Relaxed structures from a DFT study of Ti substituting for Si at the metastable form of the coincidence interface of C54 TiSi2(001) with N-terminated TiN(111)

They can include metastable forms and reference structures, such as a clean host or a free molecule. Learned potentials proposed many of the starting structures, and made any amorphous part.

A periodic cell (N76Si79Ti98), relaxed in r2SCAN with the first 59 atoms held:
253
Lattice="11.873 4.1324 0 2.3153 12.3972 0 0.2345 0.0124 21.0248" pbc="T T T"
Ti 6.356 7.856 17.347
Ti 3.435 8.077 17.347
Ti 5.11 10.427 17.323
Ti 6.681 12.847 17.29
Ti 1.513 0.639 17.364
Ti 5.979 2.877 17.383
Ti 3.102 3.053 17.412
Ti 10.534 5.026 17.408
Ti 7.616 5.262 17.356
Ti 4.733 5.464 17.391
Ti 12.098 7.407 17.391
Ti 9.21 7.651 17.359
Ti 10.799 10.035 17.421
Ti 7.928 10.238 17.39
Ti 2.23 10.663 17.45
Ti 9.538 12.677 17.424
Ti 11.206 15.053 17.409
Ti 1.791 5.681 17.458
Ti 12.423 12.433 17.457
N 4.486 2.087 18.432
N 7.726 6.929 18.438
N 1.609 2.26 18.488
N 6.113 4.529 18.548
N 10.602 6.675 18.456
N 1.984 7.333 18.47
N 6.452 9.472 18.51
N 5.291 12.108 18.544
N 3.703 9.65 18.623
N 10.833 11.763 18.592
N 7.948 11.984 18.611
N 9.711 14.342 18.601
N 14.264 16.41 18.648
N 9.004 4.4 18.669
N 12.093 9.033 18.698
N 9.258 9.31 18.657
N 12.606 14.183 18.709
N 4.814 7.095 19.03
N 3.217 4.712 19.062
Si 6.618 12.36 19.894
Si 4.128 8.533 19.989
Ti 9.077 11.016 20.009
Ti 4.155 11.219 19.973
Si 8.97 5.514 20.142
Si 1.839 1.852 20.22
Ti 4.311 2.91 20.194
Si 4.253 5.746 20.193
Ti 6.744 7.011 20.166
Ti 11.431 7.12 20.215
Si 9.136 8.355 20.225
Si 6.536 9.832 20.239
Si 9.004 14.188 20.235
Ti 11.276 15.274 20.156
Si 6.627 4.293 20.251
Si 11.645 4.557 20.297
Si 11.561 9.672 20.328
Si 11.361 12.067 20.288
Si 13.204 13.62 20.29
Si 1.997 4.238 20.426
Ti 1.834 7.019 20.368
Ti 7.583 9.05 1.24
Ti 2.791 9.057 1.211
Si 7.554 11.796 1.198
Ti 5.245 13.246 1.173
Ti 9.936 13.192 1.249
Ti 9.982 4.939 1.297
Ti 5.229 4.986 1.306
Si 5.194 7.699 1.309
Si 9.97 10.427 1.342
Si 5.199 10.56 1.264
Si 2.764 11.767 1.283
Si 5.269 2.249 1.385
Si 0.549 2.267 1.42
Si 7.556 3.538 1.372
Si 2.89 3.589 1.403
Si 2.916 6.333 1.383
Si 7.679 6.356 1.377
Si 9.944 7.636 1.401
Si 12.338 14.664 1.357
Ti 12.396 9.082 1.462
Si 12.282 11.759 1.516
Si 7.654 10.471 3.347
Si 5.132 11.853 3.339
Ti 0.468 0.799 3.448
Si 2.876 2.181 3.43
Ti 5.219 9.111 3.393
Si 2.855 10.474 3.44
Si 9.93 11.808 3.449
Ti 7.573 13.184 3.408
Si 5.223 3.562 3.478
Si 9.943 3.562 3.515
Ti 7.615 4.943 3.512
Ti 2.857 4.964 3.508
Si 10.019 6.329 3.506
Si 5.276 6.381 3.476
Si 2.804 7.714 3.469
Si 7.59 7.68 3.468
Si 12.317 7.659 3.538
Ti 10.003 9.067 3.494
Ti 12.321 13.236 3.516
Si 9.989 14.596 3.473
Si 12.394 10.476 3.574
Ti 6.391 11.155 5.41
Si 4.072 1.535 5.523
Si 3.977 9.756 5.527
Si 8.738 9.779 5.535
Si 4.053 12.569 5.506
Ti 1.714 2.905 5.618
Ti 6.429 2.878 5.63
Si 8.836 4.242 5.647
Si 4.103 4.292 5.605
Si 6.373 5.599 5.646
Ti 4.04 7.069 5.633
Si 6.451 8.447 5.554
Ti 11.125 11.154 5.639
Si 8.791 12.58 5.605
Si 1.645 5.602 5.666
Si 11.19 5.611 5.667
Ti 8.798 7.001 5.661
Si 1.705 8.422 5.668
Si 11.178 8.416 5.684
Si 11.074 13.853 5.68
Ti 13.522 15.267 5.658
Si 6.453 12.494 7.493
Si 1.716 1.47 7.621
Si 6.377 9.853 7.6
Ti 4.095 11.183 7.59
Ti 4.047 2.886 7.718
Si 3.933 5.584 7.662
Ti 6.348 7.051 7.716
Si 8.468 8.494 7.671
Ti 8.754 11.094 7.721
Si 11.316 4.26 7.819
Si 8.821 5.505 7.829
Ti 1.674 6.964 7.772
Ti 11.151 7.038 7.821
Si 11.355 9.762 7.771
Si 11.1 12.508 7.827
Ti 11.095 15.257 7.825
Si 1.645 4.218 7.933
Si 6.458 4.313 7.859
Si 4.235 8.54 7.861
Si 8.704 13.817 7.895
Si 13.393 13.851 7.867
Si 9.704 9.267 9.452
Si 3.274 9.892 9.549
Si 8.002 6.906 9.551
Ti 1.397 0.488 9.89
Ti 4.978 5.476 9.918
Si 5.686 8.181 9.917
Si 9.506 11.829 9.944
Ti 6.773 12.836 9.915
Ti 6.104 2.893 10.046
Si 3.143 3.138 10.036
Ti 10.383 5.064 10.029
Ti 12.46 12.53 10.03
Si 1.764 5.783 10.105
Si 12.06 7.446 10.159
Si 11.21 15.084 10.302
N 1.649 2.459 10.936
N 3.156 4.761 10.92
N 5.2 12.156 11.05
N 4.451 2.185 11.084
N 4.884 7.116 11.128
N 12.341 9.024 11.065
N 6.374 9.352 11.068
N 10.869 11.77 11.089
N 8.144 11.922 11.117
N 11.838 4.135 11.164
N 6.129 4.515 11.198
N 10.748 6.724 11.21
N 1.885 7.263 11.166
N 9.411 9.275 11.182
N 3.503 9.69 11.245
N 12.468 14.144 11.228
N 9.779 14.386 11.223
N 9.018 4.231 11.254
N 7.806 6.887 11.25
Ti 6.536 11.141 12.215
Ti 7.846 8.6 12.288
Ti 3.723 11.424 12.302
Ti 3.047 1.39 12.384
Ti 4.623 3.782 12.443
Ti 9.173 5.976 12.402
Ti 6.258 6.145 12.406
Ti 3.315 6.453 12.37
Ti 10.714 8.363 12.421
Ti 4.917 8.767 12.405
Ti 2.024 8.989 12.387
Ti 12.239 10.757 12.419
Ti 9.438 10.977 12.424
Ti 8.199 13.611 12.385
Ti 12.785 15.744 12.449
Ti 7.493 3.662 12.459
Ti 1.747 4.034 12.51
Ti 12.029 5.737 12.479
Ti 10.999 13.378 12.498
N 1.529 0.665 13.634
N 4.715 5.469 13.629
N 1.831 5.688 13.647
N 9.227 7.646 13.631
N 6.343 7.843 13.614
N 3.428 8.048 13.642
N 7.926 10.232 13.581
N 5.076 10.451 13.579
N 6.694 12.844 13.587
N 5.998 2.864 13.657
N 3.113 3.067 13.655
N 10.535 5.029 13.668
N 7.646 5.264 13.68
N 12.125 7.436 13.661
N 10.812 10.027 13.676
N 2.22 10.656 13.659
N 12.425 12.405 13.667
N 9.55 12.639 13.685
N 11.212 15.039 13.702
Ti 8.057 11.903 14.834
Ti 5.182 12.107 14.828
Ti 4.484 2.166 14.877
Ti 1.626 2.357 14.899
Ti 9.027 4.303 14.904
Ti 6.108 4.528 14.931
Ti 3.233 4.743 14.911
Ti 10.639 6.706 14.903
Ti 7.722 6.906 14.864
Ti 4.838 7.101 14.887
Ti 1.955 7.305 14.92
Ti 12.219 9.089 14.915
Ti 9.339 9.308 14.88
Ti 6.458 9.508 14.852
Ti 3.572 9.715 14.87
Ti 12.575 14.062 14.948
Ti 9.686 14.314 14.911
Ti 14.206 16.46 14.922
Ti 10.948 11.689 14.952
N 2.996 1.404 16.102
N 7.51 3.578 16.143
N 12.013 5.735 16.139
N 9.131 5.973 16.14
N 6.212 6.182 16.136
N 10.721 8.386 16.147
N 7.825 8.58 16.103
N 4.962 8.77 16.089
N 6.575 11.169 16.067
N 3.709 11.37 16.138
N 8.181 13.592 16.105
N 4.598 3.813 16.157
N 1.733 4.022 16.16
N 3.33 6.387 16.174
N 2.073 8.992 16.167
N 12.321 10.753 16.197
N 9.421 10.986 16.165
N 11.055 13.374 16.178
N 12.716 15.739 16.172

A periodic cell (N76Si79Ti98), relaxed in r2SCAN with the first 59 atoms held:
253
Lattice="11.873 4.1324 0 2.3153 12.3972 0 0.2345 0.0124 21.0248" pbc="T T T"
Ti 6.356 7.856 17.347
Ti 3.435 8.077 17.347
Ti 5.11 10.427 17.323
Ti 6.681 12.847 17.29
Ti 1.513 0.639 17.364
Ti 5.979 2.877 17.383
Ti 3.102 3.053 17.412
Ti 10.534 5.026 17.408
Ti 7.616 5.262 17.356
Ti 4.733 5.464 17.391
Ti 12.098 7.407 17.391
Ti 9.21 7.651 17.359
Ti 10.799 10.035 17.421
Ti 7.928 10.238 17.39
Ti 2.23 10.663 17.45
Ti 9.538 12.677 17.424
Ti 11.206 15.053 17.409
Ti 1.791 5.681 17.458
Ti 12.423 12.433 17.457
N 4.486 2.087 18.432
N 7.726 6.929 18.438
N 1.609 2.26 18.488
N 6.113 4.529 18.548
N 10.602 6.675 18.456
N 1.984 7.333 18.47
N 6.452 9.472 18.51
N 5.291 12.108 18.544
N 3.703 9.65 18.623
N 10.833 11.763 18.592
N 7.948 11.984 18.611
N 9.711 14.342 18.601
N 14.264 16.41 18.648
N 9.004 4.4 18.669
N 12.093 9.033 18.698
N 9.258 9.31 18.657
N 12.606 14.183 18.709
N 4.814 7.095 19.03
N 3.217 4.712 19.062
Si 6.618 12.36 19.894
Si 4.128 8.533 19.989
Ti 9.077 11.016 20.009
Ti 4.155 11.219 19.973
Si 8.97 5.514 20.142
Si 1.839 1.852 20.22
Ti 4.311 2.91 20.194
Si 4.253 5.746 20.193
Ti 6.744 7.011 20.166
Ti 11.431 7.12 20.215
Si 9.136 8.355 20.225
Si 6.536 9.832 20.239
Si 9.004 14.188 20.235
Ti 11.276 15.274 20.156
Si 6.627 4.293 20.251
Si 11.645 4.557 20.297
Si 11.561 9.672 20.328
Si 11.361 12.067 20.288
Si 13.204 13.62 20.29
Si 1.997 4.238 20.426
Ti 1.834 7.019 20.368
Ti 2.786 9.043 1.206
Ti 7.578 9.038 1.248
Si 7.55 11.778 1.208
Ti 5.239 13.224 1.183
Ti 9.93 13.174 1.247
Ti 9.977 4.926 1.295
Ti 5.223 4.964 1.297
Si 5.191 7.684 1.306
Si 9.966 10.408 1.346
Si 5.202 10.544 1.275
Si 2.762 11.754 1.287
Si 12.335 14.655 1.349
Si 0.546 2.244 1.427
Si 5.265 2.224 1.381
Si 7.551 3.522 1.368
Si 2.882 3.559 1.402
Si 2.909 6.308 1.371
Si 7.676 6.345 1.379
Si 9.943 7.625 1.404
Ti 12.391 9.062 1.457
Si 12.274 11.736 1.51
Si 2.894 2.151 3.445
Si 5.289 6.347 3.449
Si 2.812 7.692 3.436
Ti 5.216 9.086 3.404
Si 2.865 10.448 3.442
Si 7.626 10.457 3.377
Si 5.147 11.821 3.367
Si 9.917 11.788 3.446
Ti 7.573 13.168 3.414
Ti 0.479 0.769 3.461
Si 5.226 3.534 3.469
Si 9.946 3.543 3.505
Ti 2.863 4.937 3.497
Ti 7.623 4.919 3.507
Si 10.018 6.309 3.508
Si 12.317 7.639 3.537
Si 7.587 7.666 3.48
Ti 9.994 9.047 3.504
Ti 12.319 13.218 3.496
Si 9.987 14.573 3.465
Si 12.389 10.45 3.563
Si 8.724 9.766 5.542
Ti 6.376 11.136 5.487
Si 4.053 12.488 5.537
Si 4.06 1.456 5.568
Ti 6.438 2.85 5.618
Ti 1.705 2.863 5.609
Si 4.101 4.238 5.59
Si 8.845 4.205 5.641
Si 1.636 5.546 5.644
Si 6.364 5.562 5.631
Ti 4.036 7.001 5.566
Si 1.686 8.349 5.609
Si 6.417 8.41 5.57
Si 3.969 9.699 5.558
Ti 11.112 11.109 5.626
Si 8.788 12.563 5.607
Ti 13.517 15.217 5.636
Si 11.191 5.578 5.65
Ti 8.79 6.974 5.673
Si 11.168 8.376 5.69
Si 11.089 13.824 5.662
Si 1.775 1.421 7.587
Si 3.926 5.556 7.633
Ti 4.045 2.873 7.73
Ti 1.671 6.899 7.736
Ti 6.336 6.993 7.71
Si 4.085 8.432 7.747
Si 8.44 8.501 7.666
Si 6.34 9.817 7.667
Ti 4.097 11.093 7.692
Ti 8.761 11.087 7.713
Si 6.442 12.534 7.673
Si 11.379 4.197 7.831
Si 8.821 5.469 7.823
Ti 11.194 6.962 7.805
Si 11.338 9.72 7.79
Si 11.135 12.474 7.764
Si 13.556 13.661 7.807
Ti 11.185 15.223 7.819
Si 1.654 4.191 7.917
Si 6.459 4.266 7.852
Si 8.673 13.803 7.869
Si 8.09 6.925 9.538
Si 9.649 9.314 9.462
Ti 1.51 0.617 9.877
Ti 4.957 5.428 9.902
Si 5.725 7.997 9.852
Ti 10.348 5.088 9.987
Ti 2.195 10.735 9.988
Si 9.393 11.887 9.985
Ti 12.41 12.451 9.988
Ti 6.021 2.828 10.06
Si 3.196 3.103 10.086
Si 1.773 5.767 10.091
Si 4.927 10.589 10.102
Si 12.064 7.439 10.156
Si 11.14 15.123 10.277
N 6.169 9.462 10.791
N 3.158 4.755 10.922
N 1.655 2.467 10.972
N 11.847 4.14 11.121
N 4.881 7.109 11.127
N 1.881 7.257 11.145
N 12.343 9.014 11.054
N 10.838 11.774 11.072
N 5.166 12.062 11.131
N 4.426 2.226 11.166
N 8.991 4.241 11.243
N 6.111 4.494 11.185
N 10.741 6.742 11.209
N 7.771 6.946 11.23
N 9.395 9.293 11.192
N 3.57 9.811 11.156
N 8.157 11.94 11.214
N 12.487 14.148 11.151
N 9.762 14.379 11.212
Ti 7.871 8.607 12.341
Ti 2.068 8.981 12.336
Ti 6.63 11.236 12.286
Ti 3.048 1.359 12.364
Ti 12.019 5.698 12.429
Ti 9.154 5.985 12.385
Ti 6.259 6.155 12.387
Ti 3.315 6.452 12.355
Ti 10.714 8.361 12.414
Ti 4.892 8.788 12.407
Ti 12.248 10.752 12.42
Ti 9.487 10.971 12.444
Ti 3.644 11.441 12.434
Ti 8.177 13.607 12.36
Ti 12.763 15.76 12.447
Ti 7.464 3.66 12.457
Ti 4.608 3.84 12.483
Ti 1.746 4.033 12.513
Ti 11.035 13.386 12.469
N 3.108 3.058 13.65
N 4.717 5.493 13.638
N 1.836 5.691 13.645
N 9.215 7.659 13.621
N 6.335 7.867 13.593
N 3.431 8.061 13.635
N 7.939 10.248 13.6
N 5.079 10.454 13.596
N 12.445 12.413 13.647
N 6.699 12.852 13.605
N 1.521 0.688 13.661
N 5.991 2.868 13.653
N 10.515 5.038 13.66
N 7.639 5.274 13.669
N 12.122 7.428 13.652
N 10.834 10.025 13.684
N 2.196 10.645 13.671
N 9.572 12.66 13.669
N 11.205 15.048 13.696
Ti 8.068 11.907 14.831
Ti 5.182 12.105 14.835
Ti 4.486 2.16 14.864
Ti 1.622 2.362 14.9
Ti 9.008 4.314 14.906
Ti 6.11 4.531 14.932
Ti 3.235 4.749 14.918
Ti 10.626 6.717 14.902
Ti 7.71 6.922 14.853
Ti 4.841 7.113 14.855
Ti 1.957 7.313 14.905
Ti 12.218 9.103 14.924
Ti 9.336 9.327 14.866
Ti 6.453 9.516 14.87
Ti 3.569 9.724 14.881
Ti 12.583 14.071 14.931
Ti 9.691 14.321 14.923
Ti 14.189 16.474 14.934
Ti 10.957 11.697 14.957
N 2.993 1.407 16.103
N 7.508 3.582 16.146
N 12.004 5.746 16.138
N 9.125 5.979 16.134
N 6.209 6.187 16.134
N 10.719 8.391 16.145
N 7.826 8.583 16.102
N 4.961 8.771 16.091
N 6.579 11.175 16.068
N 3.705 11.376 16.141
N 8.185 13.594 16.105
N 4.597 3.811 16.153
N 1.732 4.023 16.162
N 3.334 6.395 16.169
N 2.069 8.995 16.167
N 12.329 10.76 16.195
N 9.428 10.991 16.166
N 11.06 13.378 16.176
N 12.709 15.742 16.172

A periodic cell (N76Si80Ti97), relaxed in r2SCAN with the first 59 atoms held:
253
Lattice="11.873 4.1324 0 2.3153 12.3972 0 0.2345 0.0124 21.0248" pbc="T T T"
Ti 6.356 7.856 17.347
Ti 3.435 8.077 17.347
Ti 5.11 10.427 17.323
Ti 6.681 12.847 17.29
Ti 1.513 0.639 17.364
Ti 5.979 2.877 17.383
Ti 3.102 3.053 17.412
Ti 10.534 5.026 17.408
Ti 7.616 5.262 17.356
Ti 4.733 5.464 17.391
Ti 12.098 7.407 17.391
Ti 9.21 7.651 17.359
Ti 10.799 10.035 17.421
Ti 7.928 10.238 17.39
Ti 2.23 10.663 17.45
Ti 9.538 12.677 17.424
Ti 11.206 15.053 17.409
Ti 1.791 5.681 17.458
Ti 12.423 12.433 17.457
N 4.486 2.087 18.432
N 7.726 6.929 18.438
N 1.609 2.26 18.488
N 6.113 4.529 18.548
N 10.602 6.675 18.456
N 1.984 7.333 18.47
N 6.452 9.472 18.51
N 5.291 12.108 18.544
N 3.703 9.65 18.623
N 10.833 11.763 18.592
N 7.948 11.984 18.611
N 9.711 14.342 18.601
N 14.264 16.41 18.648
N 9.004 4.4 18.669
N 12.093 9.033 18.698
N 9.258 9.31 18.657
N 12.606 14.183 18.709
N 4.814 7.095 19.03
N 3.217 4.712 19.062
Si 6.618 12.36 19.894
Si 4.128 8.533 19.989
Ti 9.077 11.016 20.009
Ti 4.155 11.219 19.973
Si 8.97 5.514 20.142
Si 1.839 1.852 20.22
Ti 4.311 2.91 20.194
Si 4.253 5.746 20.193
Ti 6.744 7.011 20.166
Ti 11.431 7.12 20.215
Si 9.136 8.355 20.225
Si 6.536 9.832 20.239
Si 9.004 14.188 20.235
Ti 11.276 15.274 20.156
Si 6.627 4.293 20.251
Si 11.645 4.557 20.297
Si 11.561 9.672 20.328
Si 11.361 12.067 20.288
Si 13.204 13.62 20.29
Si 1.997 4.238 20.426
Ti 1.834 7.019 20.368
Ti 7.581 9.048 1.248
Ti 2.787 9.053 1.212
Si 7.55 11.787 1.21
Ti 5.24 13.233 1.185
Ti 9.934 13.183 1.248
Ti 9.979 4.932 1.3
Ti 5.224 4.976 1.299
Si 5.191 7.697 1.311
Si 9.967 10.416 1.346
Si 5.204 10.552 1.279
Si 2.76 11.759 1.293
Si 5.267 2.232 1.382
Si 0.547 2.251 1.425
Si 7.555 3.53 1.368
Si 2.884 3.569 1.404
Si 2.912 6.322 1.375
Si 7.675 6.356 1.379
Si 9.944 7.633 1.403
Si 12.339 14.663 1.351
Ti 12.392 9.071 1.458
Si 12.275 11.744 1.51
Si 2.892 2.162 3.446
Ti 5.206 9.103 3.416
Si 7.624 10.468 3.375
Si 5.136 11.833 3.371
Si 9.917 11.799 3.448
Ti 7.57 13.18 3.417
Ti 0.477 0.782 3.465
Si 5.219 3.55 3.469
Si 9.952 3.547 3.518
Ti 7.619 4.932 3.504
Ti 2.855 4.951 3.5
Si 10.018 6.317 3.509
Si 5.277 6.362 3.455
Si 12.312 7.65 3.535
Si 2.802 7.71 3.455
Si 7.579 7.681 3.478
Ti 9.99 9.056 3.502
Si 2.861 10.463 3.463
Ti 12.314 13.228 3.496
Si 9.988 14.585 3.464
Si 12.385 10.463 3.564
Si 8.727 9.784 5.543
Ti 6.382 11.161 5.482
Si 4.059 1.474 5.572
Ti 1.706 2.887 5.606
Ti 6.435 2.874 5.611
Si 8.838 4.231 5.634
Si 4.1 4.264 5.591
Si 6.364 5.586 5.625
Ti 4.038 7.033 5.585
Si 1.679 8.381 5.619
Si 6.423 8.438 5.569
Si 3.982 9.73 5.589
Ti 11.116 11.137 5.633
Si 4.051 12.514 5.553
Si 8.79 12.581 5.607
Si 1.637 5.573 5.654
Si 11.193 5.597 5.659
Ti 8.788 6.997 5.663
Si 11.172 8.399 5.685
Si 11.089 13.844 5.664
Ti 13.516 15.23 5.689
Si 1.766 1.472 7.594
Si 3.922 5.58 7.637
Ti 4.048 2.896 7.726
Ti 1.671 6.941 7.746
Ti 6.329 7.014 7.697
Si 8.438 8.512 7.665
Si 6.342 9.847 7.656
Ti 4.063 11.132 7.732
Ti 8.759 11.104 7.713
Si 6.433 12.549 7.68
Si 11.328 4.235 7.816
Si 8.797 5.506 7.811
Ti 11.175 6.998 7.807
Si 4.049 8.442 7.811
Si 11.343 9.744 7.785
Si 11.146 12.519 7.773
Si 8.681 13.833 7.846
Ti 11.138 15.263 7.799
Si 1.652 4.207 7.917
Si 6.448 4.278 7.851
Si 13.635 13.743 7.913
Si 8.042 6.936 9.535
Si 9.662 9.308 9.451
Ti 1.472 0.581 9.826
Si 5.655 8.017 9.826
Ti 4.96 5.426 9.901
Ti 10.315 5.106 9.966
Si 2.252 10.718 10.043
Si 9.401 11.883 9.983
Ti 12.437 12.437 10.004
Ti 6.029 2.826 10.057
Si 3.195 3.091 10.083
Si 1.777 5.762 10.087
Si 4.932 10.596 10.104
Si 12.068 7.433 10.151
Si 11.155 15.121 10.263
N 6.142 9.457 10.801
N 3.159 4.745 10.919
N 1.65 2.445 10.959
N 4.868 7.106 11.125
N 12.347 9.007 11.052
N 3.49 9.861 11.076
N 10.859 11.776 11.057
N 5.145 12.057 11.141
N 12.582 14.205 11.096
N 14.135 16.422 11.061
N 4.428 2.219 11.158
N 8.998 4.235 11.239
N 6.114 4.489 11.182
N 10.747 6.719 11.198
N 7.769 6.938 11.232
N 1.891 7.251 11.152
N 9.4 9.286 11.181
N 8.161 11.932 11.207
N 9.789 14.368 11.195
Ti 7.874 8.605 12.333
Ti 6.631 11.229 12.28
Ti 3.049 1.35 12.353
Ti 7.47 3.655 12.448
Ti 12.025 5.693 12.431
Ti 9.155 5.983 12.375
Ti 6.257 6.15 12.382
Ti 3.313 6.439 12.357
Ti 10.717 8.352 12.409
Ti 4.904 8.766 12.408
Ti 2.061 8.953 12.386
Ti 12.251 10.744 12.417
Ti 9.495 10.963 12.437
Ti 8.184 13.6 12.353
Ti 4.611 3.832 12.48
Ti 1.748 4.022 12.507
Ti 3.655 11.432 12.47
Ti 11.031 13.376 12.475
Ti 12.739 15.775 12.503
N 5.994 2.864 13.648
N 3.11 3.051 13.645
N 4.72 5.484 13.638
N 1.835 5.68 13.645
N 12.122 7.419 13.647
N 9.216 7.656 13.617
N 6.331 7.865 13.586
N 3.432 8.053 13.638
N 7.941 10.245 13.595
N 5.078 10.446 13.586
N 12.442 12.408 13.649
N 6.702 12.849 13.597
N 1.522 0.687 13.655
N 10.515 5.043 13.664
N 7.638 5.271 13.665
N 10.832 10.016 13.682
N 2.194 10.64 13.676
N 9.575 12.656 13.664
N 11.205 15.04 13.693
Ti 7.705 6.923 14.848
Ti 4.835 7.112 14.849
Ti 8.073 11.906 14.825
Ti 5.181 12.101 14.827
Ti 4.488 2.159 14.865
Ti 1.623 2.349 14.889
Ti 9.013 4.309 14.898
Ti 6.11 4.527 14.934
Ti 3.235 4.743 14.918
Ti 10.627 6.702 14.888
Ti 1.955 7.307 14.907
Ti 12.219 9.098 14.919
Ti 9.334 9.323 14.867
Ti 6.444 9.52 14.862
Ti 3.567 9.721 14.884
Ti 12.59 14.068 14.931
Ti 9.701 14.321 14.913
Ti 14.191 16.468 14.932
Ti 10.962 11.692 14.953
N 2.995 1.406 16.102
N 7.509 3.58 16.145
N 12.005 5.743 16.137
N 9.122 5.979 16.132
N 6.207 6.187 16.132
N 10.718 8.384 16.14
N 7.824 8.583 16.099
N 4.96 8.769 16.091
N 6.583 11.176 16.065
N 3.707 11.375 16.142
N 8.189 13.594 16.102
N 4.598 3.809 16.153
N 1.732 4.017 16.158
N 3.334 6.391 16.17
N 2.07 8.991 16.169
N 12.328 10.752 16.196
N 9.43 10.99 16.163
N 11.062 13.376 16.176
N 12.709 15.741 16.174
